Relaxed structures from a DFT study of Ni(NO) adsorbed on Si-terminated NiSi2(111)

They can include metastable forms and reference structures, such as a clean host or a free molecule. Learned potentials proposed many of the starting structures, and made any amorphous part.

A slab (NNi37OSi72), relaxed in rev-vdW-DF2 with the first 54 atoms held:
111
Lattice="11.5344 0 0 -5.7672 9.9891 0 0 0 27.5" pbc="T T F"
Si 0 2.22 6
Si 3.845 2.22 6
Si 7.69 2.22 6
Si -1.922 5.55 6
Si 1.922 5.55 6
Si 5.767 5.55 6
Si -3.845 8.879 6
Si 0 8.879 6
Si 3.845 8.879 6
Ni 1.922 1.11 6.785
Ni 5.767 1.11 6.785
Ni 9.612 1.11 6.785
Ni 0 4.44 6.785
Ni 3.845 4.44 6.785
Ni 7.69 4.44 6.785
Ni -1.922 7.769 6.785
Ni 1.922 7.769 6.785
Ni 5.767 7.769 6.785
Si 0 0 7.57
Si 3.845 0 7.57
Si 7.69 0 7.57
Si -1.922 3.33 7.57
Si 1.922 3.33 7.57
Si 5.767 3.33 7.57
Si -3.845 6.659 7.57
Si 0 6.659 7.57
Si 3.845 6.659 7.57
Si 1.922 1.11 9.139
Si 5.767 1.11 9.139
Si 9.612 1.11 9.139
Si 0 4.44 9.139
Si 3.845 4.44 9.139
Si 7.69 4.44 9.139
Si -1.922 7.769 9.139
Si 1.922 7.769 9.139
Si 5.767 7.769 9.139
Ni 0 0 9.924
Ni 3.845 0 9.924
Ni 7.69 0 9.924
Ni -1.922 3.33 9.924
Ni 1.922 3.33 9.924
Ni 5.767 3.33 9.924
Ni -3.845 6.659 9.924
Ni 0 6.659 9.924
Ni 3.845 6.659 9.924
Si 0 2.22 10.709
Si 3.845 2.22 10.709
Si 7.69 2.22 10.709
Si -1.922 5.55 10.709
Si 1.922 5.55 10.709
Si 5.767 5.55 10.709
Si -3.845 8.879 10.709
Si 0 8.879 10.709
Si 3.845 8.879 10.709
Si -1.895 3.308 12.272
Si 1.953 3.3 12.264
Si 5.804 3.309 12.271
Si -3.812 6.646 12.28
Si 0.021 6.646 12.263
Si 3.885 6.646 12.261
Si -5.731 9.967 12.281
Si -1.89 9.97 12.281
Si 1.955 9.974 12.272
Ni 1.956 5.531 13.009
Ni 0.037 2.2 13.07
Ni 3.877 2.206 13.069
Ni 7.725 2.199 13.07
Ni -1.886 5.528 13.071
Ni 5.796 5.532 13.068
Ni -3.806 8.861 13.095
Ni 0.039 8.853 13.071
Ni 3.879 8.852 13.069
Si 5.807 1.089 13.848
Si 9.646 1.086 13.849
Si 0.035 4.416 13.836
Si 3.882 4.42 13.841
Si 7.723 4.415 13.849
Si 1.963 7.746 13.845
Si 1.961 1.094 13.878
Si -1.879 7.744 13.879
Si 5.804 7.747 13.873
Si 1.964 5.513 15.296
Si 3.901 2.19 15.448
Si 5.816 5.52 15.448
Si 0.057 8.848 15.45
Si 3.896 8.842 15.449
Si 0.045 2.183 15.452
Si 7.745 2.19 15.458
Si -1.877 5.514 15.452
Si -3.789 8.849 15.477
Ni 0.071 4.418 16.138
Ni 1.978 1.076 16.199
Ni 5.82 1.077 16.157
Ni 9.663 1.068 16.155
Ni 3.864 4.429 16.152
Ni 7.734 4.411 16.156
Ni -1.87 7.74 16.197
Ni 1.976 7.695 16.158
Ni 5.828 7.742 16.191
Si -1.872 3.297 16.916
Si 1.974 3.262 16.881
Si 5.811 3.302 16.899
Si -3.791 6.619 16.917
Si 0.019 6.644 16.885
Si 3.939 6.65 16.902
Si 1.973 9.947 16.901
Si -5.723 9.963 16.917
Si -1.86 9.963 16.914
Ni 1.956 5.501 17.712
N 1.719 5.37 19.39
O 1.228 5.078 20.404

A slab (NNi37OSi72), relaxed in rev-vdW-DF2 with the first 54 atoms held:
111
Lattice="11.5344 0 0 -5.7672 9.9891 0 0 0 27.5" pbc="T T F"
Si 0 2.22 6
Si 3.845 2.22 6
Si 7.69 2.22 6
Si -1.922 5.55 6
Si 1.922 5.55 6
Si 5.767 5.55 6
Si -3.845 8.879 6
Si 0 8.879 6
Si 3.845 8.879 6
Ni 1.922 1.11 6.785
Ni 5.767 1.11 6.785
Ni 9.612 1.11 6.785
Ni 0 4.44 6.785
Ni 3.845 4.44 6.785
Ni 7.69 4.44 6.785
Ni -1.922 7.769 6.785
Ni 1.922 7.769 6.785
Ni 5.767 7.769 6.785
Si 0 0 7.57
Si 3.845 0 7.57
Si 7.69 0 7.57
Si -1.922 3.33 7.57
Si 1.922 3.33 7.57
Si 5.767 3.33 7.57
Si -3.845 6.659 7.57
Si 0 6.659 7.57
Si 3.845 6.659 7.57
Si 1.922 1.11 9.139
Si 5.767 1.11 9.139
Si 9.612 1.11 9.139
Si 0 4.44 9.139
Si 3.845 4.44 9.139
Si 7.69 4.44 9.139
Si -1.922 7.769 9.139
Si 1.922 7.769 9.139
Si 5.767 7.769 9.139
Ni 0 0 9.924
Ni 3.845 0 9.924
Ni 7.69 0 9.924
Ni -1.922 3.33 9.924
Ni 1.922 3.33 9.924
Ni 5.767 3.33 9.924
Ni -3.845 6.659 9.924
Ni 0 6.659 9.924
Ni 3.845 6.659 9.924
Si 0 2.22 10.709
Si 3.845 2.22 10.709
Si 7.69 2.22 10.709
Si -1.922 5.55 10.709
Si 1.922 5.55 10.709
Si 5.767 5.55 10.709
Si -3.845 8.879 10.709
Si 0 8.879 10.709
Si 3.845 8.879 10.709
Si -1.899 3.322 12.27
Si 1.994 3.326 12.263
Si 5.785 3.297 12.288
Si -3.83 6.633 12.283
Si 0.031 6.645 12.276
Si 3.871 6.637 12.27
Si -5.729 9.974 12.264
Si -1.892 9.966 12.275
Si 1.94 9.973 12.277
Ni 0.077 2.233 12.98
Ni 3.877 8.857 13.039
Ni 3.88 2.172 13.128
Ni 7.718 2.204 13.073
Ni -1.896 5.532 13.063
Ni 1.963 5.541 13.082
Ni 5.776 5.518 13.085
Ni -3.822 8.859 13.057
Ni 0.031 8.859 13.064
Si 9.68 1.11 13.738
Si 0.04 4.432 13.847
Si 1.95 1.074 13.906
Si 5.823 1.069 13.929
Si 3.859 4.396 13.91
Si 7.708 4.422 13.872
Si 5.793 7.741 13.855
Si -1.887 7.757 13.851
Si 1.957 7.76 13.871
Si 0.099 2.221 15.27
Si -1.909 5.524 15.433
Si -3.789 8.805 15.427
Si 3.882 8.847 15.393
Si 3.862 2.121 15.534
Si 7.73 2.188 15.48
Si 1.96 5.518 15.471
Si 5.736 5.482 15.473
Si 0.028 8.833 15.463
Ni 9.726 1.14 15.94
Ni 3.825 4.343 16.238
Ni 0.035 4.43 16.156
Ni 7.659 4.425 16.19
Ni -1.889 7.719 16.163
Ni 5.774 7.699 16.169
Ni 1.973 7.765 16.178
Ni 1.88 1.011 16.258
Ni 5.858 1.029 16.266
Si 5.783 3.265 16.943
Si -1.97 3.433 16.901
Si -3.825 6.638 16.904
Si 3.855 6.604 16.94
Si 0.053 6.658 16.902
Si 7.948 0.003 16.999
Si 1.905 3.273 17.02
Si 5.754 9.79 17.022
Si -1.889 9.927 16.954
Ni -0.186 2.285 17.536
N 10.336 0.669 17.976
O 8.987 0.227 18.394

A slab (NNi37OSi72), relaxed in rev-vdW-DF2 with the first 54 atoms held:
111
Lattice="11.5344 0 0 -5.7672 9.9891 0 0 0 27.5" pbc="T T F"
Si 0 2.22 6
Si 3.845 2.22 6
Si 7.69 2.22 6
Si -1.922 5.55 6
Si 1.922 5.55 6
Si 5.767 5.55 6
Si -3.845 8.879 6
Si 0 8.879 6
Si 3.845 8.879 6
Ni 1.922 1.11 6.785
Ni 5.767 1.11 6.785
Ni 9.612 1.11 6.785
Ni 0 4.44 6.785
Ni 3.845 4.44 6.785
Ni 7.69 4.44 6.785
Ni -1.922 7.769 6.785
Ni 1.922 7.769 6.785
Ni 5.767 7.769 6.785
Si 0 0 7.57
Si 3.845 0 7.57
Si 7.69 0 7.57
Si -1.922 3.33 7.57
Si 1.922 3.33 7.57
Si 5.767 3.33 7.57
Si -3.845 6.659 7.57
Si 0 6.659 7.57
Si 3.845 6.659 7.57
Si 1.922 1.11 9.139
Si 5.767 1.11 9.139
Si 9.612 1.11 9.139
Si 0 4.44 9.139
Si 3.845 4.44 9.139
Si 7.69 4.44 9.139
Si -1.922 7.769 9.139
Si 1.922 7.769 9.139
Si 5.767 7.769 9.139
Ni 0 0 9.924
Ni 3.845 0 9.924
Ni 7.69 0 9.924
Ni -1.922 3.33 9.924
Ni 1.922 3.33 9.924
Ni 5.767 3.33 9.924
Ni -3.845 6.659 9.924
Ni 0 6.659 9.924
Ni 3.845 6.659 9.924
Si 0 2.22 10.709
Si 3.845 2.22 10.709
Si 7.69 2.22 10.709
Si -1.922 5.55 10.709
Si 1.922 5.55 10.709
Si 5.767 5.55 10.709
Si -3.845 8.879 10.709
Si 0 8.879 10.709
Si 3.845 8.879 10.709
Si -1.887 3.315 12.276
Si 1.956 3.311 12.28
Si 5.796 3.308 12.276
Si -3.808 6.638 12.279
Si 0.03 6.636 12.276
Si 3.876 6.631 12.266
Si -5.727 9.977 12.267
Si -1.89 9.974 12.277
Si 1.943 9.977 12.271
Ni 3.877 8.861 13.014
Ni 0.037 2.194 13.071
Ni 3.877 2.201 13.091
Ni 7.728 2.202 13.058
Ni -1.887 5.529 13.07
Ni 1.963 5.53 13.071
Ni 5.797 5.525 13.06
Ni -3.809 8.865 13.06
Ni 0.035 8.855 13.058
Si 9.649 1.086 13.841
Si 1.961 7.749 13.841
Si 5.804 7.748 13.832
Si 1.956 1.088 13.89
Si 5.812 1.084 13.869
Si 0.038 4.418 13.858
Si 3.881 4.422 13.89
Si 7.724 4.42 13.857
Si -1.888 7.749 13.857
Si 3.885 8.856 15.314
Si 7.74 2.21 15.446
Si 5.814 5.509 15.443
Si 0.033 8.84 15.447
Si -3.787 8.859 15.443
Si 0.046 2.179 15.463
Si 3.888 2.195 15.476
Si -1.854 5.51 15.46
Si 1.982 5.53 15.463
Ni 9.658 1.063 16.127
Ni 5.829 7.733 16.119
Ni 1.986 7.753 16.127
Ni 1.973 1.079 16.219
Ni 5.802 1.09 16.166
Ni 0.065 4.402 16.159
Ni 3.898 4.411 16.219
Ni 7.742 4.418 16.163
Ni -1.877 7.735 16.163
Si -1.871 3.284 16.92
Si 1.968 3.303 16.909
Si 5.832 3.294 16.922
Si -3.792 6.629 16.864
Si 0.065 6.637 16.92
Si -1.859 9.951 16.922
Si 7.691 0 16.962
Si 3.921 6.585 16.969
Si -5.665 9.96 16.969
Ni 4.029 8.772 17.595
N 2.686 9.548 18.623
O 2.409 9.708 19.792

A slab (NNi37OSi72), relaxed in rev-vdW-DF2 with the first 54 atoms held:
111
Lattice="11.5344 0 0 -5.7672 9.9891 0 0 0 27.5" pbc="T T F"
Si 0 2.22 6
Si 3.845 2.22 6
Si 7.69 2.22 6
Si -1.922 5.55 6
Si 1.922 5.55 6
Si 5.767 5.55 6
Si -3.845 8.879 6
Si 0 8.879 6
Si 3.845 8.879 6
Ni 1.922 1.11 6.785
Ni 5.767 1.11 6.785
Ni 9.612 1.11 6.785
Ni 0 4.44 6.785
Ni 3.845 4.44 6.785
Ni 7.69 4.44 6.785
Ni -1.922 7.769 6.785
Ni 1.922 7.769 6.785
Ni 5.767 7.769 6.785
Si 0 0 7.57
Si 3.845 0 7.57
Si 7.69 0 7.57
Si -1.922 3.33 7.57
Si 1.922 3.33 7.57
Si 5.767 3.33 7.57
Si -3.845 6.659 7.57
Si 0 6.659 7.57
Si 3.845 6.659 7.57
Si 1.922 1.11 9.139
Si 5.767 1.11 9.139
Si 9.612 1.11 9.139
Si 0 4.44 9.139
Si 3.845 4.44 9.139
Si 7.69 4.44 9.139
Si -1.922 7.769 9.139
Si 1.922 7.769 9.139
Si 5.767 7.769 9.139
Ni 0 0 9.924
Ni 3.845 0 9.924
Ni 7.69 0 9.924
Ni -1.922 3.33 9.924
Ni 1.922 3.33 9.924
Ni 5.767 3.33 9.924
Ni -3.845 6.659 9.924
Ni 0 6.659 9.924
Ni 3.845 6.659 9.924
Si 0 2.22 10.709
Si 3.845 2.22 10.709
Si 7.69 2.22 10.709
Si -1.922 5.55 10.709
Si 1.922 5.55 10.709
Si 5.767 5.55 10.709
Si -3.845 8.879 10.709
Si 0 8.879 10.709
Si 3.845 8.879 10.709
Si -1.89 3.316 12.28
Si 1.943 3.316 12.263
Si 5.807 3.316 12.261
Si -3.808 6.637 12.281
Si 0.032 6.64 12.281
Si 3.878 6.644 12.272
Si -5.739 9.967 12.272
Si -1.891 9.959 12.264
Si 1.959 9.969 12.272
Ni 3.878 2.201 13.009
Ni 0.036 2.199 13.071
Ni 7.719 2.203 13.068
Ni -1.883 5.531 13.095
Ni 1.962 5.523 13.071
Ni 5.801 5.522 13.069
Ni -3.808 8.86 13.07
Ni 0.032 8.865 13.069
Ni 3.88 8.859 13.07
Si 1.957 1.086 13.836
Si 5.804 1.091 13.84
Si 9.645 1.085 13.85
Si 3.885 4.416 13.845
Si 1.962 7.748 13.848
Si 5.802 7.745 13.849
Si 0.044 4.415 13.879
Si 7.727 4.417 13.873
Si -1.884 7.753 13.878
Si 3.887 2.183 15.296
Si 7.739 2.19 15.448
Si 1.98 5.518 15.45
Si 5.819 5.512 15.449
Si 0.057 8.849 15.448
Si 0.046 2.184 15.452
Si -1.866 5.519 15.477
Si -3.799 8.842 15.452
Si 3.9 8.849 15.458
Ni 1.994 1.088 16.138
Ni 5.787 1.099 16.151
Ni 9.656 1.081 16.156
Ni 0.053 4.41 16.198
Ni 3.899 4.364 16.159
Ni 7.751 4.412 16.191
Ni -1.867 7.735 16.199
Ni 1.975 7.736 16.157
Ni 5.818 7.727 16.154
Si -1.868 3.289 16.917
Si 1.942 3.314 16.886
Si 5.862 3.32 16.902
Si -3.8 6.633 16.917
Si 0.063 6.633 16.914
Si 3.896 6.617 16.901
Si -1.871 9.921 16.881
Si -5.717 9.956 16.915
Si 1.966 9.961 16.9
Ni 3.879 2.17 17.711
N 3.646 2.031 19.39
O 3.162 1.722 20.402
